Relaxed structures: AgMg(110) on LaOBr(001) (matlockite structure)

The metal film is strained to fit the substrate, and the learned potential PET-MAD placed it. DFT then relaxed the substrate's upper half and the film's two nearest planes, with the rest of the film rigid.

The interface (24 Ag, 20 Br, 20 La, 24 Mg and 20 O atoms), relaxed in r2SCAN+rVV10:
108
Lattice="4.1434 8.2869 0 -8.2869 4.1434 0 0 0 34.2124" pbc="T T F"
Br -6.217 4.141 5.5
Br -2.073 4.141 5.5
Br 2.07 4.141 5.5
Br -2.073 8.285 5.5
Br 2.07 8.285 5.5
La -0.002 2.07 7.087
La -4.145 6.213 7.087
La -0.002 6.213 7.087
La -4.145 10.357 7.087
La -0.002 10.357 7.087
O -2.074 2.07 8.278
O -4.146 4.142 8.278
O -0.002 4.142 8.278
O -6.217 6.213 8.278
O -2.074 6.213 8.278
O 2.07 6.213 8.278
O -4.146 8.285 8.278
O -0.002 8.285 8.278
O 4.141 8.285 8.278
O -2.074 10.357 8.278
La -6.217 4.142 9.472
La -2.074 4.142 9.472
La 2.07 4.142 9.472
La -2.073 8.285 9.472
La 2.07 8.285 9.472
Br -4.143 2.072 10.97
Br 0 2.072 10.97
Br -4.143 6.215 10.97
Br 0 6.215 10.97
Br -4.143 10.359 10.97
Br -6.22 4.143 12.977
Br -2.074 4.144 12.977
Br 2.071 4.144 12.977
Br -2.077 8.288 12.978
Br 2.072 8.287 12.977
La 0 2.071 14.455
La -4.152 6.218 14.455
La -0.002 6.215 14.453
La -4.148 10.359 14.459
La -0.005 10.36 14.455
O -2.07 2.073 15.649
O -4.149 4.145 15.641
O -0.002 4.144 15.647
O -2.08 6.216 15.647
O 2.071 6.217 15.65
O -0.005 8.287 15.637
O -0.003 0.002 15.66
O -6.22 6.216 15.653
O -4.149 8.287 15.664
O -2.082 10.357 15.653
La -6.216 4.143 16.841
La -2.077 4.145 16.827
La 2.062 4.147 16.844
La -2.07 8.284 16.834
La 2.063 8.29 16.837
Br 0.02 2.098 18.404
Br -4.16 6.172 18.398
Br -0.001 6.234 18.363
Br -4.166 10.365 18.414
Br -0.005 10.35 18.351
Mg 1.02 2.41 21.51
Mg -4.472 5.218 21.498
Mg 3.13 6.599 21.507
Mg 0.347 7.946 21.579
Mg -2.408 9.328 21.625
Mg -1.719 3.829 21.651
Ag -1.404 1.044 21.767
Ag -4.14 2.448 21.753
Ag -6.865 3.817 21.773
Ag 0.737 5.17 21.751
Ag -2.067 6.589 21.765
Ag -4.864 7.976 21.78
Ag -0.324 3.106 24.012
Ag -3.127 4.526 24.026
Ag -5.856 5.887 23.979
Ag 1.732 7.262 24.013
Ag -1.012 8.643 24.042
Ag -3.81 10.044 23.993
Mg 0.007 0.362 24.076
Mg -2.756 1.756 24.085
Mg -5.521 3.115 24.091
Mg 2.074 4.505 24.102
Mg -0.686 5.874 24.075
Mg -3.446 7.283 24.083
Ag -1.377 1.052 26.462
Ag -4.139 2.433 26.462
Mg 1.04 2.433 26.462
Ag -6.901 3.814 26.462
Mg -1.722 3.814 26.462
Mg -4.484 5.196 26.462
Ag 0.695 5.195 26.462
Ag -2.067 6.577 26.462
Mg 3.112 6.577 26.462
Ag -4.83 7.958 26.462
Mg 0.35 7.958 26.462
Mg -2.413 9.339 26.462
Mg 0.004 0.361 28.787
Mg -2.758 1.743 28.787
Mg -5.52 3.124 28.787
Ag -0.341 3.124 28.787
Ag -3.103 4.505 28.787
Mg 2.076 4.505 28.787
Ag -5.865 5.886 28.787
Mg -0.686 5.886 28.787
Mg -3.448 7.267 28.787
Ag 1.731 7.267 28.787
Ag -1.031 8.648 28.787
Ag -3.794 10.03 28.787

The substrate's slab alone (20 Br, 20 La and 20 O atoms), relaxed in r2SCAN+rVV10:
60
Lattice="4.1434 8.2869 0 -8.2869 4.1434 0 0 0 34.2124" pbc="T T F"
Br -6.217 4.141 5.5
Br -2.073 4.141 5.5
Br 2.07 4.141 5.5
Br -2.073 8.285 5.5
Br 2.07 8.285 5.5
La -0.002 2.07 7.087
La -4.145 6.213 7.087
La -0.002 6.213 7.087
La -4.145 10.357 7.087
La -0.002 10.357 7.087
O -2.074 2.07 8.278
O -4.146 4.142 8.278
O -0.002 4.142 8.278
O -6.217 6.213 8.278
O -2.074 6.213 8.278
O 2.07 6.213 8.278
O -4.146 8.285 8.278
O -0.002 8.285 8.278
O 4.141 8.285 8.278
O -2.074 10.357 8.278
La -6.217 4.142 9.472
La -2.074 4.142 9.472
La 2.07 4.142 9.472
La -2.073 8.285 9.472
La 2.07 8.285 9.472
Br -4.143 2.072 10.97
Br 0 2.072 10.97
Br -4.143 6.215 10.97
Br 0 6.215 10.97
Br -4.143 10.359 10.97
Br -6.215 4.143 13.006
Br -2.072 4.143 13.006
Br 2.072 4.143 13.006
Br -2.072 8.287 13.006
Br 2.072 8.287 13.006
La -0.002 2.07 14.503
La -4.145 6.213 14.503
La -0.002 6.213 14.503
La -4.145 10.357 14.503
La -0.002 10.357 14.503
O -2.074 2.07 15.696
O -4.146 4.141 15.696
O -0.003 4.141 15.696
O -6.218 6.213 15.696
O -2.074 6.213 15.696
O 2.069 6.213 15.696
O -4.146 8.285 15.696
O -0.002 8.285 15.696
O 4.141 8.285 15.696
O -2.074 10.357 15.696
La -6.218 4.141 16.887
La -2.074 4.141 16.887
La 2.069 4.141 16.887
La -2.074 8.285 16.887
La 2.069 8.285 16.887
Br -0.002 2.07 18.474
Br -4.146 6.213 18.474
Br -0.002 6.213 18.474
Br -4.146 10.356 18.474
Br -0.002 10.356 18.474

The strained film alone (24 Ag and 24 Mg atoms), relaxed in r2SCAN+rVV10:
48
Lattice="4.1434 8.2869 0 -8.2869 4.1434 0 0 0 34.2124" pbc="T T F"
Mg 1.071 2.484 20.411
Mg -1.691 3.865 20.411
Mg -4.453 5.246 20.411
Mg 3.143 6.627 20.411
Mg 0.381 8.008 20.411
Mg -2.381 9.39 20.411
Ag -1.344 1.102 20.702
Ag -4.106 2.483 20.702
Ag -6.869 3.865 20.702
Ag 0.728 5.246 20.702
Ag -2.035 6.627 20.702
Ag -4.797 8.008 20.702
Ag -0.315 3.167 22.872
Ag -3.078 4.548 22.872
Ag -5.84 5.929 22.872
Ag 1.756 7.31 22.872
Ag -1.006 8.691 22.872
Ag -3.768 10.073 22.872
Mg 0.032 0.404 23.032
Mg -2.731 1.785 23.032
Mg -5.493 3.166 23.032
Mg 2.103 4.547 23.032
Mg -0.659 5.928 23.032
Mg -3.421 7.309 23.032
Ag -1.348 1.099 25.386
Ag -4.111 2.48 25.386
Mg 1.069 2.48 25.386
Ag -6.873 3.861 25.386
Mg -1.694 3.861 25.386
Mg -4.456 5.242 25.386
Ag 0.723 5.242 25.386
Ag -2.039 6.623 25.386
Mg 3.14 6.623 25.386
Ag -4.801 8.004 25.386
Mg 0.378 8.004 25.386
Mg -2.384 9.385 25.386
Mg 0.033 0.408 27.711
Mg -2.729 1.789 27.711
Mg -5.492 3.17 27.711
Ag -0.312 3.17 27.711
Ag -3.075 4.551 27.711
Mg 2.104 4.551 27.711
Ag -5.837 5.933 27.711
Mg -0.658 5.933 27.711
Mg -3.42 7.314 27.711
Ag 1.759 7.314 27.711
Ag -1.003 8.695 27.711
Ag -3.765 10.076 27.711
